Relaxed crystal structures

Li3Eu3Pb2Bi (P-6m2), relaxed in r2SCAN:
{"group": "P-6m2", "cell": {"a": 5.001, "c": 11.411}, "sites": [["Li", "1a", 0, 0, 0], ["Li", "2h", "1/3", "2/3", 0.3238], ["Eu", "1f", "2/3", "1/3", 0.5], ["Eu", "2i", "2/3", "1/3", 0.1742], ["Pb", "2g", 0, 0, 0.3468], ["Bi", "1c", "1/3", "2/3", 0]]}

LiCaPb (P-6m2), relaxed in r2SCAN:
{"group": "P-6m2", "cell": {"a": 4.945, "c": 10.954}, "sites": [["Li", "1a", 0, 0, 0], ["Li", "2h", "1/3", "2/3", 0.3041], ["Ca", "1f", "2/3", "1/3", 0.5], ["Ca", "2i", "2/3", "1/3", 0.1662], ["Pb", "2g", 0, 0, 0.3477], ["Pb", "1c", "1/3", "2/3", 0]]}

Li3Ba3Sn2Bi (P-6m2), no spin, relaxed in r2SCAN:
{"group": "P-6m2", "cell": {"a": 5.225, "c": 12.436}, "sites": [["Li", "1a", 0, 0, 0], ["Li", "2h", "1/3", "2/3", 0.3436], ["Ba", "1f", "2/3", "1/3", 0.5], ["Ba", "2i", "2/3", "1/3", 0.1816], ["Sn", "2g", 0, 0, 0.3619], ["Bi", "1c", "1/3", "2/3", 0]]}

Li3Ba3Sn2As (P-6m2), no spin, relaxed in r2SCAN:
{"group": "P-6m2", "cell": {"a": 5.103, "c": 12.236}, "sites": [["Li", "1a", 0, 0, 0], ["Li", "2h", "1/3", "2/3", 0.3362], ["Ba", "1f", "2/3", "1/3", 0.5], ["Ba", "2i", "2/3", "1/3", 0.1697], ["Sn", "2g", 0, 0, 0.3547], ["As", "1c", "1/3", "2/3", 0]]}

Li5Hf2B2 (P-6m2), relaxed in PBE:
{"group": "P-6m2", "cell": {"a": 3.141, "c": 18.459}, "sites": [["B", "1a", 0, 0, 0], ["B", "1c", "1/3", "2/3", 0], ["Hf", "2i", "2/3", "1/3", 0.0919], ["Li", "2g", 0, 0, 0.2326], ["Li", "2h", "1/3", "2/3", 0.3686], ["Li", "1f", "2/3", "1/3", 0.5]]}

Li3Sc2Mg2B2 (P-6m2), relaxed in r2SCAN:
{"group": "P-6m2", "cell": {"a": 3.164, "c": 18.951}, "sites": [["B", "1a", 0, 0, 0], ["B", "1c", "1/3", "2/3", 0], ["Sc", "2i", "2/3", "1/3", 0.0905], ["Mg", "2g", 0, 0, 0.2342], ["Li", "2h", "1/3", "2/3", 0.3657], ["Li", "1f", "2/3", "1/3", 0.5]]}

Li4Sc2MgB2 (P-6m2), relaxed in r2SCAN:
{"group": "P-6m2", "cell": {"a": 3.148, "c": 19.129}, "sites": [["B", "1a", 0, 0, 0], ["B", "1c", "1/3", "2/3", 0], ["Sc", "2i", "2/3", "1/3", 0.0898], ["Li", "2g", 0, 0, 0.2334], ["Li", "2h", "1/3", "2/3", 0.3675], ["Mg", "1f", "2/3", "1/3", 0.5]]}

Li3Mg2Zr2B2 (P-6m2), relaxed in PBE:
{"group": "P-6m2", "cell": {"a": 3.185, "c": 18.852}, "sites": [["B", "1a", 0, 0, 0], ["B", "1c", "1/3", "2/3", 0], ["Zr", "2i", "2/3", "1/3", 0.0902], ["Mg", "2g", 0, 0, 0.2332], ["Li", "2h", "1/3", "2/3", 0.3652], ["Li", "1f", "2/3", "1/3", 0.5]]}

Li3Sc2Al2B2 (P-6m2), relaxed in PBE:
{"group": "P-6m2", "cell": {"a": 3.108, "c": 17.929}, "sites": [["B", "1a", 0, 0, 0], ["B", "1c", "1/3", "2/3", 0], ["Sc", "2i", "2/3", "1/3", 0.0967], ["Al", "2g", 0, 0, 0.2329], ["Li", "2h", "1/3", "2/3", 0.3584], ["Li", "1f", "2/3", "1/3", 0.5]]}

Li3Mg2Zr2B2 (P-6m2), relaxed in r2SCAN:
{"group": "P-6m2", "cell": {"a": 3.184, "c": 18.985}, "sites": [["B", "1a", 0, 0, 0], ["B", "1c", "1/3", "2/3", 0], ["Zr", "2i", "2/3", "1/3", 0.0898], ["Mg", "2g", 0, 0, 0.2315], ["Li", "2h", "1/3", "2/3", 0.3635], ["Li", "1f", "2/3", "1/3", 0.5]]}

Li3Mg2Hf2B2 (P-6m2), relaxed in r2SCAN:
{"group": "P-6m2", "cell": {"a": 3.149, "c": 18.908}, "sites": [["B", "1a", 0, 0, 0], ["B", "1c", "1/3", "2/3", 0], ["Hf", "2i", "2/3", "1/3", 0.0891], ["Mg", "2g", 0, 0, 0.2291], ["Li", "2h", "1/3", "2/3", 0.3622], ["Li", "1f", "2/3", "1/3", 0.5]]}

Li5Lu2B2 (P-6m2), relaxed in PBE:
{"group": "P-6m2", "cell": {"a": 3.219, "c": 19.04}, "sites": [["B", "1a", 0, 0, 0], ["B", "1c", "1/3", "2/3", 0], ["Lu", "2i", "2/3", "1/3", 0.0961], ["Li", "2g", 0, 0, 0.2446], ["Li", "2h", "1/3", "2/3", 0.3733], ["Li", "1f", "2/3", "1/3", 0.5]]}

Li3Ba3Pb2Bi (P-6m2), no spin, relaxed in r2SCAN:
{"group": "P-6m2", "cell": {"a": 5.24, "c": 12.602}, "sites": [["Li", "1a", 0, 0, 0], ["Li", "2h", "1/3", "2/3", 0.3407], ["Ba", "1f", "2/3", "1/3", 0.5], ["Ba", "2i", "2/3", "1/3", 0.1788], ["Pb", "2g", 0, 0, 0.3564], ["Bi", "1c", "1/3", "2/3", 0]]}

Li4Mg3B2 (P-6m2), no spin, relaxed in r2SCAN:
{"group": "P-6m2", "cell": {"a": 3.067, "c": 18.863}, "sites": [["B", "1a", 0, 0, 0], ["B", "1c", "1/3", "2/3", 0], ["Li", "2i", "2/3", "1/3", 0.0765], ["Li", "2g", 0, 0, 0.2256], ["Mg", "2h", "1/3", "2/3", 0.3595], ["Mg", "1f", "2/3", "1/3", 0.5]]}

Li3Mg2Ti2B2 (P-6m2), relaxed in r2SCAN:
{"group": "P-6m2", "cell": {"a": 3.047, "c": 18.449}, "sites": [["B", "1a", 0, 0, 0], ["B", "1c", "1/3", "2/3", 0], ["Ti", "2i", "2/3", "1/3", 0.0835], ["Mg", "2g", 0, 0, 0.2208], ["Li", "2h", "1/3", "2/3", 0.3585], ["Li", "1f", "2/3", "1/3", 0.5]]}
